Relaxed surfaces of K2MoO4 (C2/m)

Miller indices refer to the conventional cell with roughly a = 12.3 Å, b = 6.1 Å, c = 7.5 Å, beta = 115.7°. A slab's termination, or an adsorbate's site, needn't be the most stable one. Unless it was free, the lattice is the bulk crystal's, which may come from another functional.

A (001) slab (8 K, 4 Mo and 16 O atoms), relaxed in r2SCAN:
28
Lattice="6.0525 0 0 -3.0262 6.1725 0 0 0 27.5092" pbc="T T F"
O 0 0.055 7.942
O 3.026 3.265 7.852
K 0 2.699 8.65
K 3.026 0.656 8.808
Mo 3.026 4.717 8.86
O -1.566 4.655 9.869
O 1.566 4.655 9.869
O 1.441 1.512 10.866
O 4.611 1.512 10.866
Mo 0 1.426 11.888
K 0 5.511 11.961
K 3.026 3.423 12.076
O 3.026 6.077 12.793
O 0 2.839 12.958
O 3.026 0.096 14.551
O 3.026 3.031 14.716
K 3.026 5.685 15.433
K 0 3.597 15.548
Mo 3.026 1.51 15.621
O 1.585 1.423 16.643
O 4.468 1.423 16.643
O -1.566 4.453 17.64
O 1.566 4.453 17.64
Mo 3.026 4.391 18.65
K 0 2.28 18.701
K 3.026 0.237 18.859
O 3.026 2.88 19.567
O 3.026 5.843 19.657

A (001) slab (8 K, 4 Mo and 16 O atoms), relaxed in r2SCAN:
28
Lattice="6.0525 0 0 -3.0262 6.1725 0 0 0 28.0999" pbc="T T F"
O -1.464 4.707 7.855
O 1.464 4.707 7.855
Mo 0 4.66 8.819
K 3.026 2.74 8.886
K 0 0.405 9
O 0 3.106 9.706
O 0 6.123 9.849
O 3.026 3.319 11.466
O 0 0.082 11.621
K 0 2.739 12.333
K 3.026 0.638 12.445
Mo 3.026 4.736 12.534
O -1.584 4.657 13.552
O 1.584 4.657 13.552
O 1.443 1.516 14.548
O 4.61 1.516 14.548
Mo 0 1.436 15.565
K 0 5.535 15.655
K 3.026 3.433 15.767
O 3.026 6.091 16.479
O 0 2.853 16.634
O 3.026 0.05 18.251
O 3.026 3.067 18.394
K 3.026 5.767 19.1
K 0 3.432 19.214
Mo 3.026 1.512 19.281
O 1.562 1.466 20.245
O 4.49 1.466 20.245

A (20-1) slab (8 K, 4 Mo and 16 O atoms), relaxed in r2SCAN:
28
Lattice="6.0525 0 0 3.0262 7.3845 0 0 0 26.1643" pbc="T T F"
K 3.026 2.999 7.969
O 6.052 3.553 8.719
O 1.476 1.129 8.999
O 4.576 1.129 8.999
K 6.052 6.233 9.098
O 3.026 5.182 9.244
Mo 6.052 1.966 9.504
Mo 3.026 5.442 10.987
O 6.052 2.137 11.27
O 4.475 6.348 11.446
O 7.63 6.348 11.446
K 3.026 1.235 11.483
O 3.026 3.902 11.877
K 6.052 4.429 12.691
K 6.052 0.502 13.473
O 3.026 1.028 14.288
K 3.026 3.695 14.681
O 4.603 5.967 14.718
O 7.502 5.967 14.718
O 6.052 2.793 14.895
Mo 6.052 6.873 15.177
Mo 6.052 2.965 16.66
O 6.052 7.133 16.92
K 3.026 6.082 17.066
O 4.576 3.802 17.165
O 7.529 3.802 17.165
O 6.052 1.378 17.446
K 3.026 1.932 18.196

A (100) slab (8 K, 4 Mo and 16 O atoms), relaxed in r2SCAN:
28
Lattice="6.0525 0 0 0 7.5093 0 0 0 26.4806" pbc="T T F"
K 3.026 0.543 7.907
O 0 7.366 8.522
O 1.43 2.278 9.122
O 4.622 2.278 9.122
K 0 4.834 9.423
Mo 0 1.319 9.521
O 3.026 6.247 9.68
O 0 0.996 11.269
K 3.026 2.107 11.391
Mo 3.026 5.681 11.351
O 1.58 4.69 11.616
O 4.472 4.69 11.616
O 3.026 7.064 12.457
K 0 6.574 13.183
K 0 3.123 13.297
O 3.026 2.633 14.023
O 1.58 5.007 14.864
O 4.472 5.007 14.864
K 3.026 0.081 15.09
Mo 3.026 4.017 15.129
O 0 1.192 15.212
O 3.026 3.45 16.8
Mo 0 0.869 16.959
K 0 4.863 17.057
O 1.43 7.419 17.358
O 4.622 7.419 17.358
O 0 2.332 17.959
K 3.026 1.645 18.573

A (11-1) slab (12 K, 6 Mo and 24 O atoms), relaxed in r2SCAN:
42
Lattice="6.8744 0 0 1.3037 7.8733 0 0 0 28.7297" pbc="T T F"
K 4.492 0.878 7.917
O 6.992 6.317 8.205
O 6.782 2.066 8.409
K 2.824 5.262 8.565
O 3.246 7.858 8.785
O 2.683 2.688 9.157
Mo 1.317 1.552 9.327
Mo 6.618 6.152 9.913
O 5.211 5.097 10.136
O 6.155 7.754 10.519
O 1.2 5.583 10.769
K 4.999 2.585 10.937
O 0.838 1.435 11.031
K 3.661 7 11.608
K 1.722 3.603 12.475
O 3.427 1.351 12.907
K 6.078 0.175 13.071
O 4.062 4.896 13.207
O 6.156 2.896 13.516
Mo 5.485 4.413 14.143
O 6.782 5.626 14.11
Mo 2.935 1.122 14.587
O 2.942 7.783 14.62
O 2.264 2.639 15.213
O 4.358 0.639 15.523
K 2.342 5.36 15.658
O 4.993 4.184 15.822
K 6.698 1.932 16.255
K 6.062 6.409 17.121
O 0.707 4.1 17.698
K 3.421 2.95 17.793
O 1.649 7.826 17.96
O 3.569 5.655 18.21
O 3.209 0.438 18.594
Mo 3.105 7.256 18.817
Mo 7.103 3.983 19.402
O 5.737 2.847 19.572
O 6.478 5.55 19.945
K 5.596 0.273 20.165
O 1.638 3.469 20.32
O 2.732 7.091 20.525
K 3.928 4.657 20.813
